Relaxed structures: Pnma CaTiO3(001) on F-43m CdTe(110)

2 cells of CaTiO3(001) on 3 of CdTe(110), with [010] along [1-1-2]; the film is strained by +4.9% and +3.8% in the plane and −2.7% along its normal. The learned potential PET-MAD placed the film on the substrate, for up to three pairs of terminations. DFT then relaxed up to 6 Å on each side of the interface, with the rest of the substrate held and the rest of the film rigid, and the same atoms of each slab alone.

The strained slab of Pnma CaTiO3(001) alone (28 Ca, 84 O and 28 Ti atoms), relaxed in r2SCAN+rVV10:
140
Lattice="4.6152 6.5269 0 -9.2304 6.5269 0 0 0 30.72" pbc="T T F"
O -3.234 2.93 6.654
O -7.849 6.195 6.654
O -0.78 6.44 6.655
O -5.396 9.704 6.654
O -0.698 3.752 7.472
Ca -2.774 5.231 7.499
Ca 3.839 5.495 7.527
O -5.313 7.016 7.472
Ca -7.391 8.495 7.497
Ca -0.777 8.758 7.527
Ti -1.978 2.247 7.66
Ti -6.594 5.511 7.66
Ti 0.31 5.513 7.652
Ti -4.306 8.777 7.651
O 1.82 6.854 7.783
O -2.796 10.118 7.782
O -0.215 1.205 8.498
O 1.821 4.121 8.514
O -4.83 4.468 8.498
O -2.794 7.384 8.514
O -2.584 2.886 9.237
O -0.517 5.83 9.23
O -7.2 6.149 9.237
O -5.132 9.094 9.23
O -0.611 8.526 9.799
O -5.226 11.79 9.799
Ca -0.398 3.611 10.032
Ca -5.014 6.875 10.031
Ti -1.825 7.147 10.111
Ti -6.441 10.41 10.111
Ti -4.147 3.847 10.166
Ti -8.762 7.11 10.166
Ca 1.37 7.223 10.249
Ca -3.245 10.486 10.249
O 1.471 2.136 10.484
O -3.145 5.399 10.484
O -1.082 1.149 11.19
O -5.697 4.413 11.19
O 1.575 4.935 11.183
O -3.04 8.198 11.183
O -3.412 2.768 11.684
O -8.027 6.031 11.684
O -0.735 6.579 11.708
O -5.35 9.843 11.708
O -0.875 3.782 12.339
O -5.49 7.045 12.339
Ca 3.695 5.607 12.643
Ca -0.92 8.87 12.643
Ti -1.787 2.215 12.699
Ti -6.403 5.479 12.699
Ti 0.511 5.485 12.749
Ti -4.104 8.748 12.749
Ca -2.757 5.282 12.833
Ca -7.372 8.545 12.833
O 1.641 6.892 13.141
O -2.974 10.155 13.141
O -0.372 1.438 13.822
O 1.533 4.167 13.842
O -4.987 4.701 13.822
O -3.082 7.43 13.842
O -2.682 3.08 14.27
O -0.783 5.801 14.267
O -7.297 6.343 14.27
O -5.398 9.064 14.267
O -0.667 8.524 14.951
O -5.282 11.787 14.951
Ca -0.45 3.648 15.25
Ca -5.065 6.911 15.25
Ti -1.796 7.098 15.309
Ti -6.411 10.362 15.309
Ti -4.09 3.846 15.373
Ti -8.705 7.11 15.373
Ca 1.388 7.244 15.438
Ca -3.228 10.508 15.438
O 1.427 2.154 15.759
O -3.188 5.417 15.759
O -1.119 1.151 16.45
O -5.734 4.415 16.45
O 1.553 4.966 16.438
O -3.062 8.23 16.438
O -3.422 2.781 16.865
O -8.037 6.045 16.865
O -0.749 6.589 16.882
O -5.364 9.852 16.882
O -0.875 3.782 17.556
O -5.49 7.045 17.556
Ti -1.787 2.215 17.916
Ti -6.403 5.479 17.916
Ca 3.695 5.607 17.86
Ca -0.92 8.87 17.86
Ti 0.511 5.485 17.966
Ti -4.104 8.748 17.966
Ca -2.757 5.282 18.05
Ca -7.372 8.545 18.05
O 1.641 6.892 18.359
O -2.974 10.155 18.359
O -0.372 1.438 19.04
O -4.987 4.701 19.04
O 1.533 4.167 19.06
O -3.082 7.43 19.06
O -2.687 3.059 19.498
O -0.772 5.811 19.491
O -7.302 6.322 19.498
O -5.387 9.075 19.491
O -0.658 8.532 20.196
O -5.273 11.796 20.196
Ca -0.452 3.621 20.458
Ca -5.067 6.885 20.458
Ti -1.776 7.072 20.548
Ti -6.391 10.335 20.548
Ti -4.054 3.83 20.606
Ti -8.669 7.093 20.606
Ca 1.371 7.266 20.671
Ca -3.244 10.529 20.671
O 1.442 2.173 20.933
O -3.174 5.437 20.933
O -1.133 1.358 21.493
O -5.748 4.622 21.493
O 1.404 4.977 21.482
O -3.212 8.241 21.482
O -3.522 2.973 22.18
O -8.138 6.237 22.18
O -0.96 6.65 22.204
O -5.575 9.913 22.204
O -0.954 3.911 22.945
O -5.569 7.174 22.945
Ti -1.68 2.043 23.07
Ti -6.295 5.307 23.07
Ti 0.618 5.332 23.064
Ti -3.997 8.595 23.064
Ca -2.876 5.367 23.2
Ca 3.699 5.559 23.239
Ca -7.492 8.631 23.2
Ca -0.917 8.822 23.239
O 1.589 7.026 23.282
O -3.026 10.289 23.282
O -0.435 1.311 24.05
O 1.675 4.355 24.057
O -5.05 4.574 24.05
O -2.94 7.618 24.057
